Relaxed surfaces of CaPbSiO5 (C2/c)

Miller indices refer to the conventional cell with roughly a = 6.8 Å, b = 9.0 Å, c = 7.3 Å, beta = 113.5°. A slab's termination, or an adsorbate's site, needn't be the most stable one. Unless it was free, the lattice is the bulk crystal's, which may come from another functional.

A (100) slab (8 Ca, 40 O, 8 Pb and 8 Si atoms), relaxed in r2SCAN with the first 28 atoms held:
64
Lattice="7.2845 0 0 0 9.1236 0 0 0 26.4537" pbc="T T F"
O 1.639 1.962 10.902
O 5.281 7.162 10.902
Pb 2.347 0 11.661
Pb 5.989 0 11.661
O 4.168 0.914 11.661
Si 0.526 2.902 11.661
Ca 4.168 3.153 11.661
Ca 0.526 5.971 11.661
Si 4.168 6.222 11.661
O 0.526 8.21 11.661
O 6.697 1.962 12.42
O 3.055 7.162 12.42
O 1.308 3.928 12.68
O 4.95 5.196 12.68
O 2.091 0.634 13.773
O 5.733 8.489 13.773
O 3.986 2.6 14.033
O 0.344 6.524 14.033
Ca 6.516 1.409 14.793
Si 2.873 1.66 14.793
O 6.516 3.648 14.793
Pb 1.052 4.562 14.793
Pb 4.694 4.562 14.793
O 2.873 5.475 14.793
Si 6.516 7.464 14.793
Ca 2.873 7.714 14.793
O 1.76 2.6 15.552
O 5.402 6.524 15.552
O 4.427 0.819 7.688
O 0.784 8.305 7.688
O 6.711 2.449 7.856
O 3.069 6.674 7.856
O 1.925 3.636 8.042
O 5.568 5.487 8.042
Ca 1.601 1.221 8.387
Ca 5.243 7.902 8.387
Si 5.394 1.715 8.581
Pb 7.276 4.387 8.554
Pb 3.634 4.736 8.554
Si 1.751 7.408 8.581
O 4.562 2.927 9.352
O 0.92 6.197 9.352
O 6.164 0.657 9.6
O 2.522 8.466 9.6
O 7.053 3.934 10.633
O 3.411 5.19 10.633
O 3.631 0.628 15.82
O 7.273 8.496 15.82
O 4.52 3.905 16.854
O 0.877 5.219 16.854
O 6.122 1.635 17.102
O 2.48 7.489 17.102
Pb 3.408 0.174 17.9
Si 5.29 2.847 17.872
Si 1.648 6.277 17.872
Pb 7.05 8.949 17.9
Ca 1.798 3.341 18.067
Ca 5.441 5.783 18.067
O 1.474 0.925 18.412
O 5.116 8.198 18.412
O 3.973 2.112 18.598
O 0.331 7.011 18.598
O 6.257 3.743 18.766
O 2.615 5.381 18.766
